Relaxed structures from a DFT study of gaseous In(SiMe3)Cl2; name: dichloro(trimethylsilyl)indium

They can include metastable forms and fragments. An ion may have rearranged or come apart. Learned potentials proposed many of the starting structures.

The neutral form of In(SiMe3)Cl2 (3 C, 2 Cl, 9 H, 1 In and 1 Si atoms, singlet), relaxed in ωB97X-D3(BJ):
16
pbc="F F F"
In -1.783 1.321 -0.881
C 0.14 0.166 1.899
Si 0.108 -0.092 0.046
C 1.696 0.51 -0.736
C -0.233 -1.879 -0.379
H 0.964 -0.418 2.341
H -0.798 -0.164 2.371
H 0.301 1.225 2.155
H 2.553 -0.051 -0.327
H 1.86 1.579 -0.532
H 1.69 0.368 -1.828
H -1.195 -2.213 0.041
H -0.269 -2.035 -1.469
H 0.562 -2.524 0.031
Cl -3.889 0.574 -1.547
Cl -1.707 3.632 -1.187

The cation of In(SiMe3)Cl2 (3 C, 2 Cl, 9 H, 1 In and 1 Si atoms, charge +1, doublet), relaxed in ωB97X-D3(BJ):
16
pbc="F F F"
In -1.826 1.359 -0.864
C 0.066 0.267 1.871
Si 0.262 -0.222 0.102
C 1.657 0.542 -0.829
C -0.295 -1.906 -0.39
H 0.869 -0.242 2.437
H -0.892 -0.06 2.302
H 0.194 1.35 2.023
H 2.589 0.062 -0.473
H 1.744 1.621 -0.632
H 1.592 0.366 -1.913
H -1.266 -2.17 0.057
H -0.354 -2.025 -1.482
H 0.454 -2.629 -0.015
Cl -3.614 0.168 -1.573
Cl -1.181 3.519 -0.621

The anion of In(SiMe3)Cl2 (3 C, 2 Cl, 9 H, 1 In and 1 Si atoms, charge -1, doublet), relaxed in ωB97X-D3(BJ):
16
pbc="F F F"
In -1.804 1.257 -1.447
C -0.128 0.263 1.664
Si 0.021 -0.069 -0.188
C 1.75 0.473 -0.73
C -0.098 -1.94 -0.446
H 0.653 -0.265 2.239
H -1.116 -0.059 2.03
H -0.041 1.344 1.859
H 2.536 -0.035 -0.144
H 1.862 1.561 -0.593
H 1.918 0.251 -1.797
H -1.086 -2.309 -0.125
H 0.029 -2.203 -1.509
H 0.676 -2.474 0.135
Cl -3.882 0.642 -0.252
Cl -1.291 3.564 -0.695

The neutral form of In(SiMe3)Cl (3 C, 1 Cl, 9 H, 1 In and 1 Si atoms, doublet), relaxed in ωB97X-D3(BJ):
15
pbc="F F F"
In 0.527 -1.676 2.161
C -1.554 0.681 0.397
Si 0.183 0.019 0.172
C 1.451 1.395 0.18
C 0.305 -1.025 -1.377
H -1.645 1.283 1.314
H -1.832 1.321 -0.458
H -2.276 -0.148 0.456
H 2.473 0.997 0.085
H 1.275 2.082 -0.666
H 1.399 1.982 1.109
H 0.06 -0.418 -2.266
H -0.403 -1.867 -1.328
H 1.318 -1.433 -1.514
Cl -1.281 -3.193 1.734

The cation of In(SiMe3)Cl (3 C, 1 Cl, 9 H, 1 In and 1 Si atoms, charge +1, singlet), relaxed in ωB97X-D3(BJ):
15
pbc="F F F"
In 2.677 -0.219 2.587
C -1.804 0.436 0.504
Si -0.132 -0.19 0.046
C 1.18 1.136 0.066
C -0.06 -1.262 -1.451
H -1.788 0.995 1.451
H -2.173 1.11 -0.287
H -2.521 -0.394 0.602
H 2.19 0.738 -0.133
H 0.972 1.854 -0.745
H 1.176 1.724 1
H -0.342 -0.672 -2.339
H -0.765 -2.102 -1.366
H 0.949 -1.668 -1.617
Cl 0.442 -1.487 1.683

The anion of In(SiMe3)Cl (3 C, 1 Cl, 9 H, 1 In and 1 Si atoms, charge -1, singlet), relaxed in ωB97X-D3(BJ):
15
pbc="F F F"
In 0.63 -1.805 2.411
C -1.506 0.673 0.403
Si 0.227 -0.112 0.351
C 1.412 1.377 0.144
C 0.3 -1.006 -1.329
H -1.624 1.327 1.285
H -1.708 1.281 -0.499
H -2.269 -0.12 0.469
H 2.455 1.039 0.013
H 1.143 1.992 -0.734
H 1.388 2.03 1.034
H 0.03 -0.331 -2.163
H -0.401 -1.857 -1.324
H 1.31 -1.404 -1.527
Cl -1.388 -3.084 1.465
